Relaxed point defects in Nd2Ge2O7 (Fd-3m)

Each is one defect in a periodic cell, named by the atoms that it adds and removes. Nearby atoms may have rearranged, and its site needn't be the most stable one. Unless it was free, the lattice is the bulk crystal's, which may come from another functional.

F in place of one O atom (FGe16Nd16O55, charge -1), loosely relaxed in r2SCAN+rVV10:
88
Lattice="0 10.1394 0 -10.1394 0 0 0 0 10.1394" pbc="T T T"
Ge -5.058 5.098 0.013
Nd -7.597 7.626 0
O -1.262 8.879 0.735
O -6.24 3.919 0.827
O -3.802 1.285 1.246
O -0.739 1.285 1.248
O -3.757 4.373 1.261
O -8.874 6.38 1.263
O -5.791 6.405 1.261
O -1.789 6.365 1.27
O -3.791 8.368 1.262
O -8.829 9.439 1.254
O -9.036 3.497 1.376
F -6.543 1.078 1.453
O -1.361 3.791 1.821
O -6.374 8.826 1.834
Nd -2.534 0.019 2.513
Nd -4.99 2.631 2.522
Ge -0.024 2.583 2.533
Nd -7.614 5.064 2.504
Ge -2.535 5.091 2.536
Ge -5.075 7.612 2.536
Nd -0.02 7.605 2.533
Ge -7.612 10.036 2.635
O -8.828 1.278 3.233
O -3.804 6.35 3.281
O -6.374 0.699 3.844
O -1.261 1.798 3.792
O -6.335 3.809 3.787
O -3.289 3.826 3.819
O -1.265 5.825 3.795
O -6.338 6.862 3.824
O -8.388 8.838 3.833
O -4.324 8.879 3.793
O -1.283 8.884 3.789
O -9.428 3.778 3.871
O -3.792 1.271 4.303
O -8.883 6.338 4.329
Nd -7.597 2.532 5.045
Nd -0.019 0 5.069
Ge -2.539 2.54 5.062
Nd -5.098 5.076 5.078
Ge -0.003 5.068 5.075
Ge -7.614 7.583 5.089
Nd -2.539 7.606 5.065
Ge -5.076 10.135 5.058
O -1.303 3.819 5.806
O -6.338 8.848 5.81
O -8.874 1.272 6.292
O -5.791 1.272 6.265
O -1.79 1.263 6.306
O -3.807 3.275 6.324
O -8.88 4.341 6.317
O -6.875 6.332 6.34
O -3.814 6.34 6.334
O -0.755 6.34 6.332
O -8.883 8.344 6.334
O -3.805 9.391 6.321
O -6.343 3.808 6.849
O -1.265 8.877 6.847
Nd -7.615 0.03 7.609
Ge -5.059 2.519 7.574
Nd -0.009 2.534 7.581
Ge -7.627 5.079 7.593
Nd -2.552 5.066 7.606
Nd -5.101 7.596 7.598
Ge -0.003 7.597 7.605
Ge -2.536 10.135 7.581
O -3.756 1.271 8.298
O -8.881 6.355 8.331
O -6.238 1.703 8.752
O -8.409 3.867 8.806
O -3.29 8.852 8.846
O -1.362 0.711 8.882
O -4.319 3.81 8.862
O -1.262 3.817 8.856
O -6.342 5.823 8.863
O -1.303 6.866 8.853
O -9.428 8.799 8.895
O -6.337 8.885 8.863
O -9.039 1.155 9.174
O -3.807 6.348 9.396
Nd -4.991 0.008 10.039
Ge -0.026 -0.001 10.088
Nd -2.515 2.549 10.123
Ge -7.665 2.592 10.084
Nd -0.009 5.093 10.138
Ge -2.54 7.609 10.133

F in place of one O atom (FGe32Nd32O111, charge +1), relaxed in r2SCAN+rVV10:
176
Lattice="-10.1394 0 10.1394 0 10.1394 10.1394 -10.1394 10.1394 0" pbc="T T T"
Nd -7.604 7.605 0.005
O -0.727 1.268 1.267
O -3.795 4.332 1.268
O -5.807 6.349 1.271
O -8.836 9.414 1.287
Nd -7.603 5.068 2.536
Ge -2.528 5.066 2.536
Ge -5.062 7.598 2.547
Nd -12.672 10.138 2.536
Ge -7.632 10.021 2.653
O -3.795 6.335 3.277
O -8.836 11.388 3.26
O -6.333 3.803 3.803
O -3.265 3.798 3.798
O -6.34 6.868 3.804
O -8.377 8.826 3.847
O -11.405 8.87 3.804
O -11.389 11.929 3.801
O -3.796 1.268 4.332
O -8.87 6.326 4.338
Nd -7.603 2.536 5.068
Ge -2.528 2.536 5.066
Ge -10.138 5.07 5.07
Nd -5.054 5.065 5.065
Ge -7.605 7.579 5.095
Nd -2.525 7.601 5.074
Ge -15.206 10.141 5.071
Nd -10.167 10.137 5.098
Ge -5.063 10.128 5.076
Nd -7.604 12.67 5.07
O -6.34 8.87 5.807
O -11.399 13.939 5.805
O -5.806 1.271 6.348
O -3.795 3.277 6.335
O -8.869 4.338 6.326
O -10.883 6.337 6.337
O -6.852 6.338 6.338
O -3.799 6.337 6.337
O -0.732 6.337 6.337
O -8.869 8.336 6.348
O -13.942 9.4 6.341
O -3.795 9.397 6.339
O -11.933 11.41 6.339
O -8.871 11.403 6.335
O -5.807 11.404 6.326
O -8.867 14.467 6.332
O -6.34 3.804 6.868
O -11.409 8.872 6.867
Nd -7.604 0.005 7.605
Ge -5.062 2.546 7.598
Ge -7.605 5.095 7.579
Nd -2.525 5.074 7.601
Ge -10.139 7.604 7.605
Nd -5.054 7.609 7.61
Ge -12.671 10.143 7.599
Nd -7.603 10.138 7.607
Ge -2.528 10.138 7.609
Nd -10.13 12.678 7.608
Ge -7.603 15.207 7.606
O -8.869 6.349 8.337
O -13.945 11.406 8.344
O -3.795 11.407 8.343
O -8.867 16.482 8.347
O -8.377 3.847 8.826
O -11.405 3.805 8.87
O -6.34 5.807 8.87
O -11.409 6.867 8.873
O -16.476 8.876 8.876
O -13.413 8.874 8.874
O -9.403 8.874 8.875
O -6.333 8.872 8.871
O -3.265 8.876 8.876
O -11.411 10.88 8.872
O -16.479 11.949 8.896
O -6.334 11.934 8.869
O -14.462 13.944 8.87
O -11.406 13.941 8.873
O -8.342 13.942 8.87
O -11.399 17.008 8.875
O -8.837 1.287 9.414
O -13.942 6.341 9.401
O -3.796 6.34 9.398
O -8.872 11.409 9.4
Ge -7.632 2.653 10.021
Nd -12.672 2.536 10.138
Ge -15.206 5.071 10.141
Nd -10.167 5.097 10.137
Ge -5.062 5.076 10.128
Ge -12.671 7.599 10.143
Nd -7.603 7.606 10.138
Ge -2.528 7.609 10.138
Ge -20.268 10.148 10.148
Nd -15.135 10.098 10.098
Ge -10.138 10.139 10.139
Nd -5.069 10.141 10.141
Nd -12.669 12.674 10.14
Ge -7.602 12.674 10.14
Nd -10.13 15.206 10.136
O -11.411 8.872 10.88
O -16.479 13.917 10.864
O -6.333 13.944 10.879
O -11.389 19.012 10.884
O -8.836 3.26 11.388
O -11.933 6.339 11.41
O -8.871 6.334 11.404
O -5.806 6.326 11.403
O -13.945 8.344 11.406
O -3.795 8.343 11.407
O -8.871 9.4 11.409
F -16.969 11.407 11.408
O -13.964 11.406 11.407
O -10.881 11.407 11.407
O -6.862 11.407 11.407
O -3.797 11.406 11.407
O -8.871 13.414 11.405
O -13.946 14.47 11.408
O -11.933 16.476 11.405
O -8.871 16.479 11.41
O -11.39 3.801 11.929
O -16.479 8.896 11.949
O -6.334 8.869 11.934
O -11.411 13.941 11.934
Nd -7.604 5.069 12.67
Nd -10.13 7.608 12.678
Nd -12.669 10.14 12.674
Ge -7.602 10.14 12.674
Ge -20.268 12.666 12.666
Nd -15.135 12.716 12.716
Ge -10.138 12.675 12.675
Nd -5.069 12.672 12.672
Ge -12.671 15.215 12.671
Ge -15.206 17.743 12.673
Nd -10.167 17.716 12.677
O -8.871 11.406 13.414
O -13.941 16.473 13.414
O -11.399 5.805 13.939
O -14.462 8.87 13.944
O -11.406 8.874 13.94
O -8.342 8.87 13.942
O -16.479 10.864 13.917
O -6.334 10.88 13.945
O -11.411 11.934 13.942
O -19.527 13.928 13.928
O -16.476 13.938 13.938
O -13.413 13.939 13.939
O -9.403 13.939 13.94
O -11.409 15.947 13.941
O -16.475 17.003 13.941
O -14.467 19.011 13.943
O -8.867 6.332 14.467
O -13.946 11.408 14.47
Ge -7.603 7.606 15.207
Nd -10.13 10.136 15.206
Ge -12.671 12.671 15.215
Ge -20.275 15.206 15.206
Nd -15.225 15.218 15.218
Nd -12.68 17.744 15.209
O -11.408 13.941 15.947
O -16.474 19.012 15.95
O -8.867 8.346 16.482
O -11.933 11.404 16.476
O -8.871 11.41 16.479
O -13.941 13.414 16.473
O -17.005 16.477 16.477
O -13.944 16.476 16.477
O -11.399 8.874 17.008
O -16.475 13.941 17.003
Ge -15.206 12.673 17.743
Nd -10.167 12.677 17.716
Nd -12.68 15.209 17.744
Ge -20.275 17.746 17.746
Nd -15.225 17.735 17.735
O -11.389 10.885 19.012
O -14.467 13.942 19.011
O -16.474 15.95 19.012
O -19.527 19.025 19.025

F in place of one O atom (FGe16Nd16O55, charge +1), loosely relaxed in HSE06:
88
Lattice="0 10.1394 0 -10.1394 0 0 0 0 10.1394" pbc="T T T"
Ge -10.132 0.01 0.008
Nd -7.608 7.612 0.002
Ge -2.53 7.603 0.001
O -6.347 3.782 0.72
O -1.261 8.873 0.749
O -8.845 3.266 1.241
F -6.84 1.267 1.266
O -3.821 1.268 1.265
O -0.739 1.268 1.266
O -3.807 4.329 1.266
O -8.875 6.336 1.265
O -5.815 6.337 1.265
O -1.793 6.337 1.265
O -3.806 8.347 1.264
O -8.845 9.409 1.29
O -1.261 3.802 1.782
O -6.347 8.892 1.809
Nd -2.533 -0.001 2.533
Ge -10.133 2.526 2.525
Nd -7.605 5.06 2.53
Ge -2.531 5.071 2.53
Ge -5.068 7.597 2.543
Nd -0.026 7.577 2.54
Nd -4.983 2.58 2.579
Ge -7.638 10.019 2.653
O -8.844 1.242 3.263
O -3.802 6.331 3.278
O -6.347 0.722 3.779
O -1.261 1.783 3.8
O -9.394 3.785 3.783
O -6.333 3.795 3.793
O -3.276 3.794 3.793
O -1.268 5.806 3.796
O -6.344 6.861 3.802
O -8.385 8.825 3.846
O -4.324 8.867 3.805
O -1.273 8.869 3.802
O -3.806 1.267 4.326
O -8.87 6.318 4.329
Nd -7.605 2.532 5.058
Ge -2.531 2.531 5.07
Nd -5.082 5.071 5.07
Ge 0.001 5.067 5.065
Ge -7.611 7.58 5.091
Nd -2.538 7.6 5.071
Ge -5.068 10.127 5.075
Nd -0.026 10.131 5.094
O -1.268 3.798 5.805
O -6.344 8.869 5.811
O -8.875 1.269 6.334
O -5.815 1.266 6.335
O -1.793 1.267 6.335
O -3.802 3.28 6.329
O -8.87 4.331 6.317
O -6.855 6.336 6.334
O -3.811 6.336 6.334
O -0.747 6.337 6.335
O -3.802 9.393 6.341
O -8.87 8.343 6.354
O -6.344 3.804 6.859
O -1.267 8.876 6.866
Nd -7.607 0.004 7.61
Ge -2.53 0.003 7.601
Ge -5.068 2.545 7.595
Nd -0.027 2.542 7.577
Ge -7.611 5.093 7.578
Nd -2.537 5.072 7.599
Nd -5.081 7.601 7.599
Ge 0.001 7.608 7.606
O -3.807 1.266 8.344
O -8.87 6.355 8.341
O -8.385 3.848 8.823
O -1.261 0.751 8.871
O -6.347 1.81 8.89
O -4.324 3.807 8.864
O -1.273 3.803 8.868
O -6.344 5.813 8.867
O -1.268 6.868 8.874
O -9.394 8.89 8.888
O -6.334 8.878 8.877
O -3.276 8.88 8.878
O -8.845 1.292 9.407
O -3.802 6.343 9.391
Ge -7.638 2.655 10.017
Nd -2.533 2.536 10.136
Ge -5.068 5.077 10.125
Nd -0.027 5.096 10.129
Nd -4.982 10.095 10.093

F in place of one O atom (FGe16Nd16O55, atomic moments summing to 0.9 μB), loosely relaxed in HSE06:
88
Lattice="0 10.1394 0 -10.1394 0 0 0 0 10.1394" pbc="T T T"
Ge -10.137 0.005 0.003
Nd -2.533 2.534 -0.001
Nd -7.611 7.608 0.003
Ge -2.53 7.602 -0.001
O -6.341 3.783 0.728
O -1.263 8.869 0.751
O -8.85 3.274 1.247
F -6.819 1.269 1.263
O -3.822 1.266 1.266
O -0.744 1.268 1.265
O -3.801 4.328 1.266
O -8.878 6.336 1.265
O -5.817 6.337 1.264
O -1.788 6.336 1.265
O -3.801 8.35 1.263
O -8.85 9.405 1.281
O -1.264 3.804 1.783
O -6.342 8.889 1.804
Ge -10.136 2.529 2.528
Nd -7.607 5.063 2.53
Ge -2.53 5.072 2.531
Ge -5.066 7.596 2.54
Nd -0.027 7.582 2.539
Nd -2.53 10.138 2.534
Nd -4.977 2.584 2.581
Ge -7.639 10.02 2.652
O -8.849 1.252 3.268
O -3.8 6.332 3.28
O -6.341 0.727 3.782
O -1.263 1.782 3.804
O -9.394 3.792 3.791
O -6.335 3.794 3.794
O -3.279 3.798 3.796
O -1.268 5.811 3.799
O -6.346 6.857 3.804
O -8.39 8.824 3.847
O -4.323 8.866 3.805
O -1.274 8.868 3.803
O -3.802 1.27 4.323
O -8.871 6.32 4.326
Nd -7.609 2.531 5.063
Ge -2.53 2.533 5.071
Nd -5.079 5.071 5.07
Ge 0 5.068 5.067
Ge -7.61 7.58 5.092
Nd -2.54 7.599 5.073
Ge -5.066 10.131 5.076
Nd -0.027 10.132 5.09
O -1.267 3.8 5.812
O -6.345 8.867 5.814
O -8.879 1.269 6.333
O -5.817 1.268 6.334
O -1.788 1.267 6.336
O -3.801 3.285 6.33
O -8.869 4.331 6.318
O -6.849 6.336 6.335
O -3.814 6.339 6.335
O -0.748 6.338 6.334
O -3.8 9.392 6.34
O -8.87 8.346 6.352
O -6.346 3.805 6.858
O -1.268 8.873 6.861
Nd -7.611 0.006 7.605
Ge -2.53 0.001 7.601
Ge -5.067 2.542 7.595
Nd -0.027 2.542 7.581
Ge -7.61 5.093 7.578
Nd -2.539 5.075 7.597
Nd -5.081 7.605 7.603
Ge 0 7.606 7.604
O -3.801 1.266 8.345
O -8.869 6.354 8.341
O -8.39 3.849 8.822
O -1.264 0.75 8.869
O -6.341 1.803 8.889
O -4.322 3.805 8.866
O -1.276 3.802 8.869
O -6.346 5.815 8.866
O -1.267 6.859 8.872
O -9.394 8.881 8.88
O -6.34 8.878 8.878
O -3.279 8.876 8.875
O -8.851 1.286 9.4
O -3.801 6.342 9.387
Ge -7.638 2.654 10.018
Ge -5.067 5.077 10.128
Nd -0.028 5.09 10.128
Nd -4.979 10.089 10.086

F in place of one O atom (FGe16Nd16O55, charge -1), loosely relaxed in HSE06:
88
Lattice="0 10.1394 0 -10.1394 0 0 0 0 10.1394" pbc="T T T"
Ge -5.058 5.104 0.016
Nd -7.597 7.635 0.009
O -1.262 8.881 0.743
O -6.231 3.934 0.849
O -3.79 1.29 1.246
O -0.731 1.295 1.237
O -8.821 9.446 1.25
O -3.755 4.373 1.261
O -8.871 6.385 1.259
O -5.795 6.415 1.258
O -1.783 6.368 1.271
O -3.79 8.377 1.261
O -9.049 3.532 1.395
F -6.511 1.071 1.46
O -1.37 3.787 1.818
O -6.384 8.814 1.841
Nd -2.533 0.014 2.52
Ge -0.028 2.59 2.539
Nd -4.967 2.651 2.515
Nd -7.617 5.065 2.505
Ge -2.535 5.093 2.536
Ge -5.076 7.612 2.538
Nd -0.019 7.597 2.529
Ge -7.61 10.031 2.64
O -8.821 1.282 3.226
O -3.803 6.351 3.287
O -1.262 1.79 3.791
O -6.334 3.803 3.784
O -3.296 3.828 3.82
O -1.266 5.831 3.793
O -6.335 6.854 3.832
O -8.4 8.837 3.835
O -4.323 8.88 3.792
O -1.282 8.878 3.794
O -6.385 0.689 3.857
O -9.426 3.772 3.884
O -3.791 1.271 4.294
O -8.887 6.338 4.326
Nd -7.597 2.523 5.038
Nd -0.02 0.003 5.075
Ge -2.54 2.538 5.063
Nd -5.107 5.074 5.083
Ge -0.006 5.066 5.078
Ge -7.617 7.581 5.09
Nd -2.546 7.609 5.064
Ge -5.077 10.133 5.059
O -1.311 3.822 5.81
O -6.336 8.839 5.817
O -8.871 1.273 6.286
O -5.796 1.273 6.257
O -1.782 1.262 6.304
O -3.81 3.28 6.324
O -8.883 4.338 6.317
O -6.872 6.329 6.342
O -3.811 6.34 6.329
O -0.764 6.34 6.332
O -8.887 8.346 6.333
O -3.803 9.384 6.32
O -6.348 3.804 6.846
O -1.265 8.88 6.841
Nd -7.617 0.03 7.608
Ge -5.058 2.516 7.568
Nd -0.003 2.535 7.575
Ge -7.633 5.08 7.592
Nd -2.555 5.063 7.609
Nd -5.104 7.586 7.594
Ge -0.005 7.595 7.605
Ge -2.536 10.137 7.577
O -3.754 1.272 8.299
O -8.883 6.356 8.334
O -6.229 1.682 8.739
O -8.426 3.874 8.799
O -1.31 6.862 8.85
O -3.297 8.852 8.844
O -1.37 0.713 8.885
O -4.319 3.806 8.867
O -1.254 3.815 8.856
O -6.347 5.828 8.867
O -9.426 8.788 8.9
O -6.332 8.887 8.869
O -9.05 1.138 9.139
O -3.809 6.348 9.393
Nd -4.964 0.021 10.023
Ge -7.667 2.587 10.088
Nd -2.51 2.55 10.122
Nd -0.004 5.096 10.137
Ge -2.54 7.609 10.134
Ge -0.028 10.133 10.08
